Relaxed point defects in Hf7N8 (P-1)

Each is one defect in a periodic cell, named by the atoms that it adds and removes. Nearby atoms may have rearranged, and its site needn't be the most stable one. Unless it was free, the lattice is the bulk crystal's, which may come from another functional.

O in place of one N atom (Hf35N39O), relaxed in r2SCAN:
75
Lattice="4.5763 5.7556 -6.0945 7.3558 -0.3149 6.0971 0.8606 -4.8085 -12.1937" pbc="T T T"
N 8.275 1.464 -14.062
N 5.408 -0.02 -13.25
Hf 4.643 2.035 -13.013
N 2.698 -1.409 -12.582
Hf 7.299 0.635 -12.195
N 5.455 -2.777 -11.794
N 6.393 2.664 -11.795
Hf 4.447 -0.761 -11.377
Hf 9.94 -0.764 -11.365
O 2.769 -4.156 -11.16
N 3.683 1.289 -11.134
N 9.175 1.289 -11.125
Hf 7.286 -2.168 -10.628
N 6.306 -0.194 -10.333
N 11.821 -0.192 -10.339
Hf 5.498 1.797 -9.895
Hf 10.995 1.797 -9.894
Hf 4.648 -3.625 -9.84
N 3.653 -1.657 -9.548
N 9.164 -1.623 -9.522
N 4.587 3.811 -9.524
N 6.353 -2.871 -8.764
N 7.284 2.578 -8.756
Hf 5.463 -0.832 -8.383
Hf 10.946 -0.841 -8.396
N 4.629 1.142 -7.958
N 10.135 1.151 -7.954
Hf 2.738 -2.32 -7.669
Hf 8.231 -2.312 -7.666
Hf 3.666 3.107 -7.669
Hf 9.167 3.128 -7.671
N 7.262 -0.344 -7.16
Hf 5.554 -3.708 -6.889
Hf 6.495 1.711 -6.914
N 4.543 -1.708 -6.491
N 5.48 3.734 -6.485
Hf 3.65 0.31 -6.089
Hf 9.144 0.331 -6.106
N 7.337 -3.097 -5.692
N 2.747 2.343 -5.698
N 8.245 2.361 -5.696
Hf 6.292 -1.084 -5.277
Hf 7.262 4.288 -5.282
N 5.529 0.973 -5.033
Hf 3.63 -2.487 -4.519
Hf 9.098 -2.414 -4.505
Hf 4.564 2.944 -4.518
Hf 10.072 2.937 -4.517
N 2.661 -0.514 -4.235
N 8.173 -0.511 -4.234
Hf 1.841 1.478 -3.806
Hf 7.347 1.471 -3.793
N 5.512 -1.939 -3.429
N 6.448 3.508 -3.433
N 8.215 -3.174 -2.669
N 3.64 2.257 -2.657
N 9.139 2.257 -2.664
Hf 1.798 -1.163 -2.3
Hf 7.292 -1.16 -2.288
Hf 8.243 4.282 -2.282
N 6.488 0.833 -1.851
N 0.995 0.831 -1.831
Hf 5.528 2.821 -1.573
N 9.116 -0.652 -1.055
N 10.063 4.789 -1.054
N 3.605 -0.643 -1.045
Hf 2.877 1.41 -0.857
Hf 8.352 1.402 -0.816
N 6.401 -2.031 -0.392
N 7.34 3.412 -0.39
Hf 5.509 0.007 0.001
Hf 11.867 5.415 -0.033
Hf 8.151 -1.39 0.818
N 7.389 0.659 1.066
N 4.503 -0.817 1.854
